Relaxed structures: I4/mmm Ba4As2O(001) on C2/c ZnSiO3(110)

4 cells of Ba4As2O(001) on 3 of ZnSiO3(110), with [1-10] along [1-12]; the film is strained by +1.2% and −4.6% in the plane and +1.2% along its normal. The learned potential PET-MAD placed the film on the substrate, for up to three pairs of terminations. DFT then relaxed up to 6 Å on each side of the interface, with the rest of the substrate held and the rest of the film rigid, and the same atoms of each slab alone.

The interface (24 As, 48 Ba, 120 O, 36 Si and 36 Zn atoms), relaxed in r2SCAN+rVV10:
264
Lattice="3.5407 6.426 0 -12.3102 6.426 0 0 0 57.6" pbc="T T F"
O -4.948 5.266 6.728
O 0.336 5.266 6.728
O -6.691 11.692 6.728
O 0.412 2.439 7.231
O -6.615 8.865 7.231
O -1.331 8.865 7.231
Zn -10.884 6.942 7.371
Zn -5.601 6.942 7.371
Zn -0.317 6.942 7.371
Si -4.854 4.017 7.702
Si 0.43 4.017 7.702
Si -6.597 10.443 7.702
O -7.288 6.35 8.151
O -2.004 6.35 8.151
O 3.279 6.35 8.151
Zn -0.992 1.724 8.401
Zn -8.019 8.149 8.401
Zn -2.735 8.149 8.401
O -6.226 3.978 8.704
O -0.942 3.978 8.704
O -3.572 4.188 8.721
O 1.712 4.188 8.721
O -7.969 10.404 8.704
O -5.315 10.614 8.721
O -9.776 7.514 8.934
O -4.492 7.514 8.934
O 0.792 7.514 8.934
Si -7.483 5.01 9.014
Si -2.2 5.01 9.014
Si -9.226 11.436 9.014
O 0.555 2.017 10.433
O -6.472 8.443 10.433
O -1.188 8.443 10.433
Si -10.223 7.824 10.455
Si -4.939 7.824 10.455
Si 0.345 7.825 10.455
O -7.592 5.383 10.588
O -2.309 5.383 10.588
O -9.335 11.809 10.588
O -2.068 2.472 10.973
O -9.095 8.898 10.973
O -3.811 8.898 10.973
Zn -9.195 4.825 11.425
Zn -3.911 4.825 11.425
Zn 1.373 4.825 11.425
O -10.201 6.607 11.537
O -4.918 6.607 11.537
O 0.366 6.607 11.537
Si -0.554 2.445 11.585
Si -7.581 8.871 11.585
Si -2.297 8.871 11.585
O -5.468 3.924 12.09
O -0.184 3.924 12.09
O -7.211 10.35 12.09
Zn -6.55 5.697 12.299
Zn -1.266 5.697 12.299
Zn -8.293 12.123 12.299
O -0.499 1.278 12.717
O -7.525 7.704 12.717
O -2.242 7.704 12.717
O -8.216 5.031 13.216
O -2.933 5.031 13.216
O 2.351 5.031 13.216
Zn -9.192 7.038 13.634
Zn -3.908 7.038 13.634
Zn 1.376 7.038 13.634
O -3.247 2.385 13.843
O -10.274 8.811 13.843
O -4.99 8.811 13.843
O -10.858 6.125 14.304
O -5.574 6.125 14.304
O -0.291 6.125 14.304
Si -2.938 3.879 14.37
Si -9.965 10.305 14.37
Si -4.681 10.305 14.37
Zn 0.477 1.469 14.487
Zn -6.55 7.895 14.487
Zn -1.266 7.895 14.487
O -6.755 3.898 15.085
O -1.471 3.898 15.085
O -8.498 10.325 15.085
O -1.083 0.829 15.406
O -4.113 4.26 15.445
O 1.171 4.26 15.445
O -8.11 7.255 15.406
O -2.826 7.255 15.406
O -5.856 10.686 15.445
Si -5.58 4.975 15.462
Si -0.296 4.975 15.462
Si -7.323 11.401 15.462
Si -1.392 1.363 16.897
O -2.859 2.078 16.914
Si -8.419 7.789 16.897
Si -3.135 7.789 16.897
O -9.885 8.504 16.914
O -4.602 8.504 16.914
O -5.889 5.509 16.953
O -0.605 5.509 16.953
O -7.632 11.935 16.953
O -0.217 2.44 17.274
O -7.244 8.866 17.274
O -1.96 8.866 17.274
Zn -7.449 4.87 17.872
Zn -2.165 4.87 17.872
Zn -9.192 11.296 17.872
Si -4.034 2.46 17.989
Si 1.25 2.46 17.989
Si -5.777 8.886 17.989
O -8.424 6.64 18.055
O -3.141 6.64 18.055
O 2.143 6.64 18.055
O -3.725 3.953 18.516
O 1.559 3.953 18.516
O -5.468 10.379 18.516
Zn -10.091 5.726 18.725
Zn -4.807 5.726 18.725
Zn 0.477 5.726 18.725
O -11.066 7.733 19.143
O -5.782 7.733 19.143
O -0.499 7.733 19.143
O -6.473 5.06 19.642
O -1.189 5.06 19.642
O -8.216 11.486 19.642
Zn -0.422 0.641 20.06
Zn -7.449 7.067 20.06
Zn -2.165 7.067 20.06
O -1.596 2.413 20.247
O -8.52 8.864 20.247
O -3.219 8.85 20.275
O -3.792 6.145 20.743
O -9.082 6.16 20.739
Si -6.431 3.912 20.796
Si -1.186 3.876 20.76
O 1.433 6.134 20.81
Si -8.234 10.35 20.799
Zn -10.064 7.947 20.898
Zn -4.772 7.922 20.884
Zn 0.461 7.873 20.998
O 0.317 3.812 21.375
O -4.949 3.932 21.507
O -6.757 10.391 21.507
O -11.614 7.238 21.731
O -6.312 7.267 21.805
O -7.603 4.32 21.878
Si 1.393 4.934 21.928
Si -9.093 5.018 21.897
Si -3.791 5.023 21.923
O -1.107 7.259 21.906
O -9.394 10.741 21.9
O -2.265 4.353 21.963
O -8.259 8.478 23.097
Si 0.295 1.291 23.22
O -1.24 1.868 23.158
Si -6.733 7.921 23.22
O -2.889 8.566 23.293
O 0.868 5.263 23.424
O -9.417 5.505 23.401
O -4.15 5.564 23.399
Si -1.48 7.711 23.424
O -5.591 9.076 23.567
O -10.879 8.838 23.666
Zn -0.987 4.758 23.812
Zn -5.89 5.247 23.929
Zn -7.6 11.316 23.93
O -3.782 2.192 23.995
Si -4.087 9.154 24.248
O -11.946 6.558 24.322
Si -9.366 8.809 24.301
Si -2.213 2.034 24.53
O -1.778 6.472 24.458
O -6.732 6.896 24.47
O -7.194 4.217 24.718
O -8.906 10.297 24.772
O -1.696 3.497 25.055
Zn 1.817 5.227 25.411
Zn -8.648 5.799 25.376
Zn -3.577 6.44 25.498
O 1.588 7.202 25.471
O -9.241 7.731 25.475
O -4.16 8.303 25.59
Ba -6.835 8.407 26.72
Ba 0.459 0.951 26.771
Ba -5.943 3.349 27.185
Ba -1.31 4.903 27.222
As 1.793 4.011 27.612
As -9.072 5.104 27.672
As -4.296 6.249 27.801
As -3.005 2.119 28.184
Ba -8.1 10.822 29.941
Ba -6.633 6.013 30.1
Ba -0.479 2.8 30.244
Ba -1.879 7.549 30.174
Ba 1.25 6.138 30.259
Ba -9.727 7.572 30.346
O -6.089 3.58 30.417
Ba -4.955 9.281 30.442
Ba -3.603 4.305 30.499
O -1.151 5.184 30.544
O -7.337 8.437 30.48
O -12.094 6.777 30.592
As -2.939 1.99 32.597
As 1.909 3.596 32.597
As -9.094 5.203 32.597
As -4.247 6.809 32.597
Ba 0.139 0.384 33.278
Ba -6.017 3.597 33.278
Ba -1.169 5.204 33.278
Ba -7.324 8.417 33.278
Ba -2.939 1.991 35.883
Ba 1.908 3.598 35.883
Ba -9.095 5.204 35.883
Ba -4.247 6.811 35.883
As 0.14 0.385 36.565
As -6.016 3.598 36.565
As -1.168 5.205 36.565
As -7.323 8.418 36.565
O -2.938 1.992 38.941
Ba -0.514 2.794 38.944
O 1.91 3.599 38.941
Ba -3.592 4.402 38.943
O -9.093 5.205 38.941
Ba -6.669 6.007 38.944
Ba 1.256 6.008 38.943
O -4.245 6.811 38.941
Ba -9.747 7.615 38.943
Ba -1.821 7.613 38.944
Ba -4.899 9.222 38.943
Ba -7.976 10.826 38.944
As 0.138 0.384 41.322
As -6.017 3.596 41.322
As -1.169 5.203 41.322
As -7.324 8.416 41.322
Ba -2.939 1.991 42.003
Ba 1.909 3.597 42.003
Ba -9.094 5.204 42.003
Ba -4.246 6.81 42.003
Ba 0.138 0.385 44.608
Ba -6.017 3.598 44.608
Ba -1.169 5.204 44.608
Ba -7.324 8.417 44.608
As -2.938 1.992 45.29
As 1.91 3.598 45.29
As -9.093 5.205 45.29
As -4.245 6.811 45.29
Ba -0.516 2.799 47.785
Ba -6.671 6.012 47.785
Ba -1.823 7.618 47.785
Ba -7.979 10.831 47.785
Ba -3.594 4.402 47.854
Ba 1.254 6.008 47.854
Ba -9.749 7.615 47.854
Ba -4.901 9.221 47.854
O 0.138 0.388 48.278
O -6.017 3.601 48.278
O -1.169 5.207 48.278
O -7.324 8.42 48.278
As -2.946 1.986 50.096
As 1.902 3.593 50.096
As -9.101 5.199 50.096
As -4.253 6.806 50.096
Ba 0.136 0.392 50.845
Ba -6.019 3.605 50.845
Ba -1.171 5.212 50.845
Ba -7.326 8.425 50.845

The strained slab of I4/mmm Ba4As2O(001) alone (24 As, 48 Ba and 12 O atoms), relaxed in r2SCAN+rVV10:
84
Lattice="3.5407 6.426 0 -12.3102 6.426 0 0 0 38.4" pbc="T T F"
Ba 0.17 0.398 7.34
Ba -5.981 3.622 7.339
Ba -1.134 5.221 7.341
Ba -7.294 8.426 7.341
As -2.909 2.002 7.983
As 1.94 3.609 8.035
As -9.063 5.219 7.981
As -4.218 6.818 8.034
O 0.17 0.399 9.895
O -5.985 3.614 9.893
O -1.136 5.219 9.896
O -7.292 8.43 9.895
Ba -3.515 4.239 10.275
Ba 1.242 6.198 10.278
Ba -9.671 7.452 10.276
Ba -4.914 9.412 10.271
Ba -0.301 2.871 10.356
Ba -6.457 6.084 10.361
Ba -1.974 7.566 10.352
Ba -8.129 10.777 10.355
As -2.907 2.003 12.853
As 1.941 3.609 12.853
As -9.062 5.216 12.853
As -4.214 6.822 12.853
Ba 0.171 0.397 13.534
Ba -5.984 3.61 13.534
Ba -1.136 5.217 13.534
Ba -7.291 8.43 13.534
Ba -2.907 2.004 16.139
Ba 1.941 3.61 16.139
Ba -9.062 5.217 16.139
Ba -4.214 6.823 16.139
As 0.172 0.398 16.821
As -5.983 3.611 16.821
As -1.135 5.217 16.821
As -7.29 8.431 16.821
O -2.906 2.005 19.197
Ba -0.481 2.806 19.2
O 1.942 3.611 19.197
Ba -3.559 4.415 19.199
O -9.061 5.218 19.197
Ba -6.637 6.019 19.2
Ba 1.289 6.021 19.199
O -4.213 6.824 19.197
Ba -9.714 7.628 19.199
Ba -1.789 7.626 19.2
Ba -4.867 9.234 19.199
Ba -7.944 10.839 19.2
As 0.171 0.396 21.578
As -5.984 3.609 21.578
As -1.137 5.216 21.578
As -7.292 8.429 21.578
Ba -2.907 2.003 22.259
Ba 1.941 3.61 22.259
Ba -9.062 5.216 22.259
Ba -4.214 6.823 22.259
Ba 0.171 0.397 24.864
Ba -5.985 3.61 24.864
Ba -1.137 5.217 24.864
Ba -7.292 8.43 24.864
As -2.906 2.005 25.546
As 1.942 3.611 25.546
As -9.061 5.218 25.546
As -4.213 6.824 25.546
Ba -0.484 2.811 28.041
Ba -6.639 6.024 28.041
Ba -1.791 7.631 28.041
Ba -7.946 10.844 28.041
Ba -3.561 4.415 28.11
Ba 1.287 6.021 28.11
Ba -9.716 7.628 28.11
Ba -4.869 9.234 28.11
O 0.171 0.4 28.534
O -5.984 3.614 28.534
O -1.136 5.22 28.534
O -7.292 8.433 28.534
As -2.914 1.999 30.352
As 1.934 3.605 30.352
As -9.069 5.212 30.352
As -4.221 6.818 30.352
Ba 0.169 0.405 31.101
Ba -5.986 3.618 31.101
Ba -1.138 5.224 31.101
Ba -7.294 8.437 31.101
